Relaxed structures from a DFT study of these cases:
- an O vacancy near the interface of amorphous Al2O3 on amorphous InGaZn4O7
- an O vacancy with added H near the interface of amorphous Al2O3 on amorphous InGaZn4O7

They can include metastable forms and reference structures, such as a clean host or a free molecule. Learned potentials proposed many of the starting structures, and made any amorphous part.

A periodic cell (Al52Ga11HIn11O154Zn44, charge +1), relaxed in r2SCAN:
273
Lattice="11 0 0 0 11 0 0 0 25.5228" pbc="T T T"
O 2.186 0.319 0.008
Al 3.628 1.353 0.037
Zn 3.572 4.383 0.05
Zn 0.561 1.331 0.186
O 5.517 3.879 0.167
O 8.572 7.763 0.18
Zn 2.286 6.941 0.335
Al 10.688 4.582 0.354
Zn 10.528 7.902 0.44
Zn 5.097 8.642 0.385
Ga 6.653 0.505 0.506
O 7.01 9.735 0.588
In 7.569 5.828 0.664
O 3.212 8.832 0.783
Zn 8.625 2.315 1.407
O 3 5.6 1.444
O 6.015 7.21 1.439
O 3.969 1.881 1.693
O 10.434 1.569 1.826
O 6.883 1.37 2.113
O 7.769 3.986 2.058
O 10.859 4.479 2.147
O 0.874 7.614 2.107
In 7.754 8.46 2.129
In 5.714 3.2 2.266
Zn 4.471 6.52 2.384
Zn 1.361 5.713 2.574
O 8.683 6.602 2.56
Zn 2.38 8.891 2.606
Zn 10.701 10.904 2.759
Ga 3.07 0.969 3.028
O 9.555 9.363 2.981
O 1.683 10.688 3.024
Zn 0.344 2.783 3.169
O 4.881 4.875 3.319
Zn 10.513 7.694 3.538
In 8.96 4.823 3.621
O 3.808 7.918 3.624
O 6.976 9.599 3.672
Zn 6.332 0.628 3.838
O 2.175 2.43 3.808
O 4.404 10.985 3.82
O 5.506 2.5 4.378
O 1.956 5.491 4.45
Zn 5.271 8.98 4.423
Ga 8.684 10.032 4.622
O 10.214 3.386 4.71
In 3.427 3.864 4.67
O 10.32 0.193 4.782
Zn 5.776 5.756 4.812
O 0.972 8.438 4.873
O 9.966 6.356 5.019
Zn 1.117 10.399 5.047
Zn 2.636 7.312 5.085
O 7.701 0.464 5.349
O 7.596 5.022 5.267
O 6.4 7.398 5.539
Zn 4.305 0.548 5.684
In 0.381 4.857 5.749
Zn 9.454 1.607 5.898
Ga 8.181 6.879 5.884
O 8.956 8.693 5.878
In 6.471 3.25 6.148
O 4.677 4.678 6.075
O 2.447 0.228 6.205
O 5.061 9.767 6.21
O 1.817 3.562 6.623
In 10.829 8.031 6.609
O 3.291 7.749 6.847
Zn 6.663 10.8 6.865
O 5.412 1.46 7.033
Zn 1.503 1.656 6.999
O 8.228 2.5 7.134
Zn 5.366 8.11 7.178
O 0.571 6.205 7.415
Zn 2.875 9.616 7.393
O 10.703 1.472 7.598
O 8.734 6.849 7.723
O 0.862 9.411 7.717
Zn 4.69 5.123 7.982
O 6.265 4.054 8.173
Zn 2.343 6.838 8.245
O 6.804 9.627 8.396
Zn 4.235 1.278 8.544
Ga 1.995 3.863 8.487
O 5.664 6.773 8.527
Zn 9.731 2.866 8.566
Zn 7.357 5.605 8.728
Zn 0.035 10.868 8.657
Zn 7.032 2.387 8.758
O 2.561 2.132 8.89
Zn 10.281 5.719 8.938
O 3.09 5.187 8.967
O 3.902 10.325 8.99
In 8.422 8.503 9.062
O 0.408 4 9.394
O 8.807 4.471 9.352
O 9.477 10.165 9.707
O 5.694 1.481 9.911
O 2.445 7.756 9.931
Zn 5.706 10.389 9.883
O 8.52 2.048 10.105
O 10.491 7.139 10.245
O 1.081 0.09 10.325
Zn 5.781 7.385 10.33
O 7.634 7.102 10.403
In 2.685 9.74 10.647
Ga 8.439 0.353 10.81
H 3.745 7.763 10.932
In 2.179 1.78 10.994
Ga 8.413 3.729 11.115
Ga 1.112 7.254 11.087
Zn 0.436 4.421 11.35
O 7.024 10.296 11.296
Ga 5.427 2.527 11.397
O 6.591 3.986 11.39
O 4.484 8.283 11.369
Zn 10.684 9.991 11.427
O 3.725 3.228 11.52
O 3.551 0.298 11.753
O 9.633 4.962 11.832
Zn 9.032 6.93 11.756
O 1.148 8.851 12.017
O 0.688 2.67 12.137
O 1.71 5.775 12.106
O 9.607 0.39 12.219
Zn 3.669 5.065 12.154
O 9.35 8.659 12.629
Zn 6.276 5.333 12.834
O 8.477 2.727 12.905
Zn 7.672 9.552 13
O 5.655 1.626 13.116
Ga 10.162 1.949 13.079
Zn 4.774 7.267 13.207
Al 4.135 0.509 13.386
O 7.954 6.196 13.601
Zn 10.964 8.619 13.688
Zn 9.579 5.197 13.796
O 2.956 7.482 13.898
Ga 7.135 2.427 14.12
Zn 1.531 2.696 14.141
Al 1.866 6.068 14.064
O 6.283 8.262 14.117
O 3.155 1.65 14.199
Zn 4.344 3.167 14.192
O 2.764 4.452 14.151
O 0.124 6.717 14.193
O 4.204 9.987 14.331
O 0.182 1.22 14.361
O 10.61 3.769 14.404
O 6.187 4.041 14.388
O 7.178 10.591 14.591
O 1.226 9.62 14.812
Al 2.846 8.911 14.916
Al 7.567 7.282 14.975
Al 5.75 9.728 15.255
Al 0.35 10.994 15.531
O 7.808 1.863 15.755
O 9.064 7.799 15.837
O 1.675 5.918 15.923
O 9.698 10.402 15.933
Al 8.103 0.148 15.961
O 4.318 5.701 16.009
Al 0.062 6.74 16.018
Al 10.79 3.813 16.133
Al 5.886 4.772 16.091
O 1.523 3.23 16.235
O 4.561 3.239 16.198
Al 2.925 4.464 16.15
O 6.811 6.362 16.249
O 5.319 0.148 16.556
O 10.052 5.417 16.598
O 3.172 8.384 16.566
O 6.368 8.886 16.701
O 0.896 0.528 17.032
O 7.38 4.133 17
Al 9.723 8.967 16.976
Al 4.835 1.763 17.14
O 0.322 8.19 17.059
O 9.864 2.874 17.235
Al 1.616 1.979 17.523
Al 7.972 2.51 17.52
Al 3.555 6.501 17.455
Al 8.53 5.345 17.568
O 7.735 0 17.716
Al 6.437 7.456 17.816
Al 1.915 8.645 17.815
O 3.276 1.516 17.949
O 3.041 4.757 17.926
Al 6.079 10.237 17.982
O 6.171 2.314 18.215
O 5.054 6.527 18.453
O 7.793 6.597 18.586
O 2.436 7.208 18.632
O 9.473 9.418 18.674
O 2.204 10.029 18.829
O 1.096 2.94 18.907
O 8.795 1.888 19.083
Al 10.202 3.065 19.102
O 9.166 4.559 19.111
O 5.978 8.809 19.083
Al 8.942 0.129 19.244
O 5.085 0.122 19.326
Al 3.323 0.321 19.256
Al 2.504 4.184 19.483
Al 5.75 3.091 19.725
O 3.946 3.114 20.095
O 6.466 4.681 20.072
O 1.136 5.292 20.072
Al 5.204 5.918 20.11
Al 10.001 8.489 20.069
Al 8.193 5.612 20.175
O 0.728 8.4 20.151
O 10.674 0.245 20.262
Al 2.023 6.961 20.341
Al 1.177 10.134 20.425
O 9.353 6.974 20.484
O 3.571 5.583 20.643
Al 5.041 8.639 20.582
O 7.751 10.8 20.555
O 2.444 0.41 20.793
Al 6.102 0.341 20.866
O 10.541 3.023 20.94
O 3.309 8.339 20.983
O 5.901 2.063 21.152
O 5.86 7.156 21.205
Al 0.569 4.361 21.427
O 9.516 9.179 21.647
Al 10.745 1.423 21.671
O 5.297 9.982 21.668
Al 4.25 2.635 21.846
O 8.366 5.546 22.045
O 2.19 3.759 22.05
O 1.831 6.64 22.148
Al 9.028 7.295 22.204
Al 8.404 10.48 22.228
O 0.949 10.063 22.366
O 9.232 1.127 22.518
Al 3.286 5.339 22.517
Al 2.35 0.315 22.586
O 3.958 1.15 22.774
O 4.716 4.088 22.814
Al 2.971 8.075 22.755
O 1.065 1.611 22.945
O 6.838 0.319 23
O 10.79 4.808 22.971
O 7.633 7.937 23.02
Al 5.974 7.222 23.1
O 4.208 6.834 23.172
O 10.434 7.493 23.294
O 7.554 3.377 23.405
Al 8.959 4.575 23.353
Al 10.617 9.311 23.386
Al 5.072 10.566 23.393
O 3.257 9.849 23.498
Al 7.902 1.658 23.55
Al 0.815 6.356 23.664
Al 1.642 3.264 23.777
O 8.969 9.952 23.899
Al 6.041 4.216 24.002
O 2.282 5.095 24.1
O 5.757 8.872 24.104
O 6.53 5.881 24.225
O 1.932 7.872 24.231
Al 7.707 8.894 24.563
O 3.021 2.737 24.756
Al 2.123 9.572 25.021
O 5.055 0.414 25.088
O 0.397 3.162 25.113
O 9.079 4.736 25.134
O 0.299 9.549 25.103
O 8.032 1.472 25.276
O 0.354 6.148 25.442

A periodic cell (Al52Ga11HIn11O154Zn44, net moment 1 μB), relaxed in r2SCAN:
273
Lattice="11 0 0 0 11 0 0 0 25.5228" pbc="T T T"
Al 3.62 1.35 0.033
Zn 3.564 4.389 0.045
Zn 0.553 1.33 0.197
O 5.509 3.879 0.156
O 8.561 7.754 0.168
Al 10.678 4.575 0.343
Zn 2.243 6.961 0.371
Zn 10.512 7.896 0.443
Zn 5.086 8.629 0.381
Ga 6.639 0.494 0.515
O 7.003 9.724 0.583
In 7.559 5.811 0.666
O 3.202 8.84 0.781
Zn 8.613 2.297 1.419
O 2.989 5.596 1.436
O 6.001 7.199 1.427
O 3.958 1.862 1.691
O 10.417 1.543 1.815
O 7.748 3.972 2.047
O 6.872 1.353 2.122
O 10.85 4.461 2.131
O 0.87 7.595 2.086
In 7.742 8.444 2.131
In 5.699 3.184 2.271
Zn 4.462 6.506 2.387
O 8.671 6.577 2.543
Zn 1.351 5.683 2.581
Zn 2.368 8.879 2.618
Zn 10.689 10.888 2.777
Ga 3.06 0.948 3.039
O 9.542 9.338 2.982
O 1.671 10.671 3.018
Zn 0.325 2.765 3.164
O 4.866 4.858 3.32
Zn 10.501 7.667 3.528
In 8.935 4.802 3.625
O 3.799 7.904 3.621
O 6.965 9.586 3.67
O 2.154 2.407 3.803
O 4.405 10.972 3.822
Zn 6.334 0.618 3.862
O 5.493 2.485 4.394
Zn 5.252 8.981 4.424
O 1.94 5.464 4.451
Ga 8.664 10.004 4.637
O 10.185 3.351 4.699
In 3.413 3.836 4.669
O 10.303 0.159 4.793
Zn 5.757 5.744 4.812
O 0.962 8.408 4.845
O 9.943 6.34 5.022
Zn 2.621 7.282 5.078
Zn 1.107 10.366 5.067
O 7.571 5.003 5.272
O 7.68 0.424 5.39
O 6.379 7.384 5.54
Zn 4.318 0.555 5.693
In 0.355 4.824 5.749
Zn 9.44 1.58 5.906
Ga 8.156 6.855 5.907
O 8.928 8.669 5.895
O 4.657 4.664 6.082
O 2.457 0.217 6.184
In 6.465 3.24 6.167
O 5.05 9.758 6.218
O 1.84 3.553 6.633
In 10.813 8.01 6.588
O 3.285 7.704 6.841
Zn 6.646 10.762 6.933
Zn 1.494 1.63 6.965
O 5.42 1.447 7.068
O 8.218 2.485 7.145
Zn 5.344 8.091 7.163
O 0.574 6.186 7.422
Zn 2.882 9.604 7.404
O 10.711 1.465 7.614
O 0.869 9.406 7.645
O 8.688 6.822 7.747
Zn 4.664 5.091 7.957
O 6.239 4.029 8.214
Zn 2.312 6.828 8.23
Zn 9.695 2.874 8.54
Ga 1.948 3.803 8.482
O 5.579 6.736 8.515
O 6.762 9.596 8.481
Zn 4.224 1.196 8.572
Zn 0.076 10.834 8.652
Zn 6.988 2.325 8.751
Zn 7.295 5.611 8.815
O 2.559 2.112 8.921
Zn 10.226 5.732 8.894
O 3.894 10.289 8.981
O 3.094 5.102 9.098
In 8.417 8.494 9.1
O 0.387 4.02 9.4
O 8.784 4.482 9.366
O 9.511 10.161 9.713
O 5.671 1.451 9.947
O 2.432 7.646 9.928
O 8.525 2.064 10.085
Zn 5.693 10.315 10.077
O 10.403 7.163 10.22
Zn 5.596 7.543 10.207
O 1.174 10.957 10.296
O 7.501 7.113 10.422
In 2.839 9.584 10.71
Ga 8.533 0.388 10.819
In 2.15 1.684 10.995
Ga 1.037 7.269 11.037
Ga 8.393 3.719 11.104
Zn 3.222 5.02 11.078
Zn 0.347 4.392 11.347
O 4.748 8.746 11.331
Ga 5.425 2.536 11.394
O 6.571 4.013 11.385
Zn 10.767 10.004 11.42
O 7.122 10.418 11.384
O 3.716 3.237 11.551
Zn 8.954 6.971 11.728
O 3.525 0.304 11.8
O 9.584 4.98 11.848
O 1.68 5.77 12.041
O 1.17 8.803 12.037
O 9.736 0.433 12.203
O 0.717 2.675 12.15
H 5.028 6.113 12.332
O 9.385 8.661 12.649
Zn 6.452 5.361 12.838
O 8.443 2.683 12.872
Zn 4.816 7.749 13.026
Zn 7.744 9.616 13.025
O 5.634 1.668 13.126
Ga 10.169 1.998 13.124
Al 4.138 0.538 13.409
O 8.004 6.257 13.626
Zn 10.999 8.591 13.689
Zn 9.666 5.293 13.797
O 3.046 7.515 13.853
Al 2 6.075 14.035
Ga 7.116 2.446 14.116
Zn 1.563 2.699 14.139
Zn 4.306 3.263 14.06
O 6.354 8.338 14.125
O 2.724 4.436 14.22
O 0.219 6.681 14.217
O 3.181 1.663 14.26
O 6.186 4.093 14.347
O 4.241 9.992 14.33
O 0.2 1.249 14.398
O 10.523 3.734 14.389
O 7.207 10.659 14.606
O 1.252 9.621 14.81
Al 2.876 8.917 14.917
Al 7.588 7.334 14.994
Al 5.791 9.78 15.269
Al 0.38 10.997 15.533
O 7.807 1.907 15.757
O 9.08 7.819 15.846
O 9.722 10.422 15.94
Al 8.142 0.198 15.97
O 4.343 5.698 16.003
O 1.811 6.015 15.973
Al 0.171 6.727 16.049
O 4.58 3.246 16.144
Al 10.755 3.774 16.112
Al 2.957 4.44 16.14
Al 5.896 4.787 16.066
O 1.491 3.255 16.25
O 6.819 6.387 16.236
O 5.325 0.163 16.56
O 10.104 5.42 16.586
O 3.198 8.418 16.569
O 6.405 8.916 16.704
O 0.918 0.527 17.042
O 7.395 4.162 16.984
Al 9.746 8.979 16.973
Al 4.832 1.789 17.104
O 0.347 8.207 17.063
O 9.849 2.861 17.245
Al 3.517 6.493 17.409
Al 1.614 1.994 17.525
Al 7.957 2.534 17.53
Al 8.547 5.377 17.544
O 7.747 0.045 17.718
Al 6.424 7.47 17.803
Al 1.941 8.667 17.818
O 3.283 1.538 17.938
O 3.061 4.732 17.924
Al 6.093 10.263 17.988
O 6.16 2.342 18.196
O 5.03 6.553 18.431
O 7.786 6.612 18.571
O 2.428 7.209 18.619
O 9.476 9.439 18.667
O 2.228 10.044 18.837
O 1.09 2.938 18.919
O 8.776 1.917 19.109
Al 10.196 3.08 19.106
O 9.174 4.584 19.092
O 5.972 8.827 19.074
Al 8.944 0.154 19.246
O 5.097 0.147 19.333
Al 3.336 0.352 19.258
Al 2.507 4.186 19.484
Al 5.742 3.096 19.718
O 6.456 4.691 20.048
O 3.941 3.103 20.097
O 1.131 5.299 20.06
Al 5.192 5.929 20.079
O 0.729 8.416 20.141
Al 10.002 8.507 20.063
Al 8.185 5.627 20.156
O 10.676 0.262 20.256
Al 2.021 6.966 20.329
Al 1.184 10.147 20.422
O 9.345 6.992 20.468
O 3.567 5.579 20.628
Al 5.035 8.643 20.571
O 7.754 10.804 20.552
O 2.447 0.425 20.793
Al 6.108 0.349 20.884
O 10.529 3.037 20.942
O 3.305 8.338 20.975
O 5.908 2.076 21.149
O 5.856 7.158 21.184
Al 0.566 4.373 21.422
O 9.52 9.191 21.642
Al 10.741 1.436 21.67
O 5.293 9.981 21.663
Al 4.255 2.632 21.845
O 2.183 3.764 22.037
O 8.364 5.55 22.024
O 1.827 6.641 22.136
Al 9.027 7.298 22.192
Al 8.405 10.483 22.227
O 0.947 10.07 22.36
O 9.23 1.13 22.519
Al 3.282 5.336 22.507
Al 2.348 0.32 22.587
O 3.962 1.147 22.769
O 4.711 4.087 22.805
Al 2.969 8.07 22.75
O 1.065 1.618 22.931
O 6.832 0.324 22.979
O 10.781 4.819 22.96
O 7.629 7.943 23.003
Al 5.973 7.218 23.084
O 4.208 6.829 23.154
Al 8.949 4.581 23.34
O 10.434 7.496 23.277
O 7.547 3.378 23.39
Al 10.614 9.312 23.381
Al 5.065 10.557 23.391
Al 7.894 1.66 23.549
O 3.254 9.843 23.487
Al 0.815 6.356 23.661
Al 1.642 3.265 23.771
O 8.96 9.95 23.895
Al 6.034 4.216 23.996
O 2.276 5.09 24.085
O 5.751 8.866 24.096
O 6.532 5.879 24.204
O 1.936 7.863 24.228
Al 7.7 8.887 24.559
O 3.023 2.738 24.748
Al 2.117 9.567 25.014
O 5.047 0.408 25.08
O 0.392 3.158 25.099
O 9.071 4.731 25.119
O 0.294 9.537 25.092
O 8.006 1.47 25.273
O 0.339 6.143 25.427
O 2.175 0.322 25.492

A periodic cell (Al52Ga11HIn11O154Zn44, charge +3), relaxed in r2SCAN:
273
Lattice="11 0 0 0 11 0 0 0 25.5228" pbc="T T T"
O 2.193 0.311 0.028
Al 3.63 1.345 0.033
Zn 3.583 4.381 0.04
Zn 0.559 1.32 0.164
O 5.532 3.905 0.166
O 8.569 7.75 0.198
Zn 2.335 6.903 0.293
Al 10.694 4.584 0.365
Zn 10.539 7.896 0.418
Zn 5.106 8.639 0.389
Ga 6.669 0.502 0.493
In 7.557 5.829 0.642
O 7.014 9.731 0.607
O 3.221 8.81 0.785
Zn 8.628 2.337 1.386
O 3.014 5.585 1.457
O 6.028 7.198 1.467
O 3.96 1.878 1.697
O 10.428 1.577 1.823
O 6.886 1.375 2.106
O 7.75 4.004 2.06
O 0.864 7.605 2.121
In 7.754 8.463 2.139
In 5.696 3.188 2.219
O 10.848 4.482 2.173
Zn 4.476 6.501 2.388
Zn 1.367 5.721 2.561
O 8.727 6.641 2.631
Zn 2.36 8.876 2.578
Zn 10.684 10.907 2.738
Ga 3.055 0.95 3.015
O 9.531 9.388 3.001
O 1.664 10.675 3.018
Zn 0.342 2.769 3.16
O 4.873 4.848 3.355
Zn 10.46 7.675 3.493
In 8.964 4.817 3.607
O 3.794 7.897 3.618
O 6.964 9.595 3.703
Zn 6.303 0.551 3.765
O 2.16 2.398 3.835
O 4.373 10.938 3.813
O 5.404 2.412 4.321
Zn 5.224 8.986 4.383
O 1.97 5.46 4.46
Ga 8.678 10.056 4.636
O 10.199 3.366 4.729
In 3.432 3.833 4.663
O 10.31 0.198 4.799
Zn 5.798 5.713 4.806
O 0.946 8.418 4.856
Zn 1.113 10.38 5.01
O 9.933 6.355 5.08
Zn 2.603 7.312 5.054
O 7.582 4.941 5.258
O 7.673 0.502 5.377
O 6.391 7.345 5.549
Zn 4.308 0.539 5.682
In 0.369 4.852 5.728
Zn 9.44 1.634 5.887
In 6.515 3.095 5.937
Ga 8.174 6.883 5.893
O 8.909 8.715 5.905
O 4.8 4.492 6.132
O 2.446 0.209 6.197
O 5.069 9.766 6.19
O 1.817 3.55 6.611
In 10.795 8.028 6.571
O 3.285 7.692 6.832
Zn 1.445 1.624 6.914
Zn 6.663 10.732 6.889
O 5.436 1.474 7.091
O 8.134 2.585 7.147
Zn 5.334 8.104 7.123
O 0.554 6.187 7.41
Zn 2.832 9.588 7.402
O 10.657 1.5 7.589
O 8.703 6.87 7.747
O 0.839 9.385 7.689
Zn 4.632 5.144 7.897
Zn 2.266 6.843 8.212
Zn 9.664 2.891 8.542
Ga 1.908 3.778 8.455
O 5.609 6.734 8.459
O 6.754 9.605 8.466
Zn 4.167 1.182 8.563
Zn 6.9 2.212 8.645
Zn 0.053 10.859 8.638
O 6.048 4.052 8.767
Zn 7.35 5.742 8.823
O 2.501 2.088 8.901
Zn 10.227 5.749 8.893
O 3.055 5.094 9.031
O 3.88 10.268 8.963
In 8.425 8.54 9.107
O 8.744 4.501 9.33
O 0.349 4.028 9.38
H 5.97 4.15 9.738
O 9.494 10.201 9.7
O 5.627 1.426 9.948
O 2.395 7.638 9.909
O 8.454 2.061 10.033
Zn 5.589 7.572 10.142
Zn 5.677 10.327 10.055
O 10.367 7.159 10.237
O 1.135 10.962 10.285
O 7.486 7.147 10.41
In 2.792 9.578 10.675
Ga 8.497 0.398 10.809
In 2.101 1.669 11.005
Ga 8.355 3.68 11.045
Zn 3.038 4.915 10.992
Ga 1.01 7.283 11.041
Zn 0.268 4.391 11.345
O 4.71 8.685 11.301
Ga 5.363 2.459 11.435
O 6.496 4.015 11.401
O 7.101 10.398 11.371
O 3.67 3.203 11.474
Zn 10.746 10.044 11.457
Zn 8.93 7.02 11.743
O 3.499 0.273 11.783
O 9.49 4.955 11.851
O 1.632 5.759 12.006
O 1.168 8.819 12.026
O 0.668 2.686 12.129
O 9.684 0.479 12.195
O 9.408 8.712 12.636
O 8.353 2.688 12.884
Zn 6.955 4.995 13.019
Zn 7.791 9.694 13.05
O 5.59 1.604 13.122
Zn 4.795 8.148 13.121
Ga 10.121 2.038 13.154
Al 4.085 0.513 13.403
O 8.095 6.325 13.658
Zn 0.01 8.613 13.703
Zn 9.79 5.355 13.806
O 3.09 7.519 13.854
Al 2.041 6.078 14.076
O 6.437 8.423 14.12
O 3.143 1.647 14.24
Ga 7.088 2.242 14.177
Zn 1.536 2.699 14.154
Zn 4.298 3.227 14.164
O 2.729 4.424 14.204
O 0.255 6.702 14.203
O 4.266 9.96 14.319
O 0.185 1.225 14.365
O 10.494 3.709 14.387
O 6.191 3.972 14.417
O 7.212 10.796 14.602
O 1.269 9.627 14.809
Al 7.612 7.383 15.045
Al 2.866 8.897 14.97
Al 5.832 9.849 15.313
Al 0.383 0.001 15.535
O 7.86 1.918 15.818
O 9.145 7.803 15.857
O 9.729 10.401 15.94
Al 8.178 0.209 16.032
O 4.331 5.673 16.011
O 1.807 6.014 15.96
Al 10.75 3.761 16.123
Al 5.901 4.785 16.118
Al 0.169 6.745 16.062
O 1.487 3.246 16.248
O 4.562 3.224 16.186
Al 2.941 4.437 16.17
O 6.771 6.411 16.199
O 5.34 0.166 16.579
O 10.123 5.412 16.573
O 3.224 8.417 16.6
O 6.514 8.944 16.691
O 0.917 0.536 17.037
O 7.412 4.19 17.018
Al 9.776 8.977 17.007
O 0.381 8.214 17.077
Al 4.841 1.788 17.169
O 9.856 2.876 17.281
Al 3.55 6.473 17.449
Al 1.62 1.99 17.547
Al 7.972 2.556 17.583
Al 8.61 5.354 17.591
O 7.765 0.061 17.761
Al 6.447 7.467 17.802
O 3.052 4.73 17.941
Al 1.964 8.662 17.861
O 3.285 1.53 17.965
Al 6.125 10.272 18.025
O 6.177 2.361 18.227
O 5.073 6.513 18.43
O 7.824 6.619 18.549
O 2.462 7.202 18.642
O 9.496 9.45 18.688
O 1.104 2.938 18.937
O 2.245 10.054 18.856
Al 10.222 3.08 19.147
O 9.209 4.592 19.133
O 5.941 8.814 19.05
O 8.793 1.929 19.15
O 5.122 0.161 19.347
Al 8.971 0.165 19.289
Al 3.353 0.355 19.291
Al 2.518 4.182 19.508
Al 5.764 3.109 19.759
O 3.958 3.109 20.117
O 6.486 4.703 20.079
O 1.146 5.296 20.081
Al 5.212 5.932 20.101
O 0.745 8.415 20.143
Al 10.016 8.516 20.085
Al 8.199 5.635 20.182
O 10.693 0.264 20.278
Al 2.033 6.962 20.348
Al 1.201 10.148 20.442
O 9.335 7.013 20.485
O 3.584 5.585 20.647
Al 5.034 8.652 20.578
O 7.765 10.792 20.574
O 2.458 0.435 20.818
Al 6.127 0.358 20.912
O 10.555 3.037 20.977
O 3.307 8.346 20.988
O 5.92 2.083 21.184
O 5.866 7.174 21.193
Al 0.586 4.378 21.447
Al 10.759 1.433 21.697
O 9.55 9.197 21.673
O 5.297 9.987 21.673
Al 4.257 2.638 21.869
O 2.202 3.767 22.068
O 8.393 5.557 22.051
O 1.835 6.639 22.154
Al 9.038 7.304 22.214
Al 8.415 10.477 22.25
O 0.969 10.067 22.379
O 9.242 1.125 22.532
Al 3.299 5.348 22.522
Al 2.361 0.321 22.607
O 3.972 1.152 22.799
O 4.722 4.097 22.824
Al 2.972 8.084 22.758
O 6.841 0.326 22.997
O 1.073 1.613 22.977
O 10.809 4.816 22.997
O 7.64 7.954 23.016
Al 5.98 7.239 23.089
O 4.216 6.848 23.173
O 10.435 7.498 23.316
O 7.567 3.391 23.406
Al 8.977 4.58 23.357
Al 10.625 9.32 23.392
Al 5.074 10.564 23.402
Al 7.904 1.671 23.541
O 3.267 9.85 23.514
Al 0.818 6.361 23.671
Al 1.649 3.271 23.791
O 8.972 9.954 23.924
Al 6.055 4.23 23.99
O 2.302 5.109 24.117
O 5.77 8.876 24.116
O 6.536 5.896 24.217
O 1.932 7.876 24.233
Al 7.712 8.889 24.572
O 3.03 2.737 24.764
Al 2.129 9.566 25.029
O 5.062 0.409 25.1
O 0.411 3.167 25.136
O 9.084 4.734 25.149
O 0.304 9.555 25.115
O 8.033 1.484 25.27
O 0.37 6.145 25.458
